Relaxed surfaces of Mg4Sb2O9 (P-3c1)

Miller indices refer to the conventional cell with roughly a = 5.2 Å, c = 14.0 Å. A slab's termination, or an adsorbate's site, needn't be the most stable one. Unless it was free, the lattice is the bulk crystal's, which may come from another functional.

A (0001) slab (8 Mg, 18 O and 4 Sb atoms), relaxed in r2SCAN:
30
Lattice="5.1689 0 0 -2.5845 4.4764 0 0 0 27.7947" pbc="T T F"
Mg 0 2.984 7.687
O 3.483 0.116 8.072
O 0.944 1.401 8.072
O 3.326 2.959 8.072
Sb 0 0 8.958
Mg 2.584 1.492 9.32
O 1.496 0.008 10.397
O 4.414 1.292 10.397
O 1.843 3.177 10.397
Mg 0 2.984 11.312
Sb 0 0 11.881
O 0.755 1.576 12.705
O -1.597 3.034 12.705
O 0.842 4.342 12.705
Mg 2.584 1.492 13.637
Mg 0 2.984 14.157
O 1.743 0.134 15.09
O 4.181 1.442 15.09
O 1.829 2.9 15.09
Sb 0 0 15.913
Mg 2.584 1.492 16.483
O 0.741 1.3 17.398
O -1.83 3.184 17.398
O 1.088 4.469 17.398
Mg 0 2.984 18.475
Sb 0 0 18.837
O -0.742 1.518 19.723
O 1.641 3.075 19.723
O -0.899 4.36 19.723
Mg 2.584 1.492 20.108

A (10-12) slab (24 Mg, 54 O and 12 Sb atoms), relaxed in r2SCAN:
90
Lattice="5.1689 0 0 0 16.5861 0 0 0 26.775" pbc="T T F"
O 1.569 5.116 7.217
O 1.015 13.409 7.217
Mg 0.015 6.016 7.931
Mg 2.569 14.309 7.931
O 4.277 4.268 8.318
O 3.476 12.561 8.318
O 3.461 6.926 8.496
O 4.292 15.219 8.496
Sb 2.601 5.069 8.776
Sb 5.153 13.362 8.776
Mg 0.058 2.883 9.299
Mg 2.527 11.176 9.299
O 0.714 0.976 9.511
O 1.87 9.269 9.511
O 1.11 6.393 9.585
O 1.474 14.686 9.585
O 1.864 3.508 9.735
O 0.72 11.801 9.735
Sb 2.61 7.635 10.244
Sb 5.143 15.928 10.244
Mg 2.44 1.608 10.352
Mg 0.145 9.901 10.352
O 3.314 5.681 10.695
O 4.439 13.974 10.695
O 4.331 8.269 10.9
O 3.422 16.562 10.9
O 4.142 2.774 10.977
O 3.611 11.067 10.977
Mg 0.001 6.382 11.299
Mg 2.583 14.675 11.299
Mg 2.569 4.087 11.667
Mg 0.015 12.38 11.667
O 1.62 7.6 11.969
O 0.964 15.893 11.969
O 1.738 2.12 12.158
O 0.846 10.413 12.158
O 0.695 4.658 12.281
O 1.89 12.951 12.281
Sb 5.136 2.72 12.639
Sb 2.617 11.013 12.639
Mg 2.568 0.418 12.992
Mg 0.017 8.711 12.992
O 4.399 6.79 13.256
O 3.355 15.083 13.256
O 3.661 3.983 13.388
O 4.092 12.276 13.388
O 4.399 1.176 13.519
O 3.355 9.469 13.519
Mg 2.568 7.547 13.783
Mg 0.017 15.84 13.783
Sb 5.136 5.245 14.136
Sb 2.617 13.538 14.136
O 0.695 3.308 14.494
O 1.89 11.601 14.494
O 1.738 5.846 14.617
O 0.846 14.139 14.617
O 1.62 0.365 14.806
O 0.964 8.658 14.806
Mg 2.569 3.878 15.108
Mg 0.015 12.171 15.108
Mg 0.001 1.584 15.476
Mg 2.583 9.877 15.476
O 4.142 5.191 15.798
O 3.611 13.484 15.798
O 3.422 7.99 15.876
O 4.331 16.283 15.876
O 3.314 2.285 16.08
O 4.439 10.578 16.08
Mg 2.44 6.357 16.423
Mg 0.145 14.65 16.423
Sb 2.61 0.33 16.531
Sb 5.143 8.623 16.531
O 1.864 4.457 17.04
O 0.72 12.75 17.04
O 1.11 1.572 17.19
O 1.474 9.865 17.19
O 0.714 6.99 17.264
O 1.87 15.283 17.264
Mg 0.058 5.082 17.476
Mg 2.527 13.375 17.476
Sb 2.601 2.897 17.999
Sb 5.153 11.19 17.999
O 3.461 1.039 18.279
O 4.292 9.332 18.279
O 4.277 3.697 18.457
O 3.476 11.99 18.457
Mg 0.015 1.949 18.844
Mg 2.569 10.242 18.844
O 1.569 2.85 19.558
O 1.015 11.143 19.558
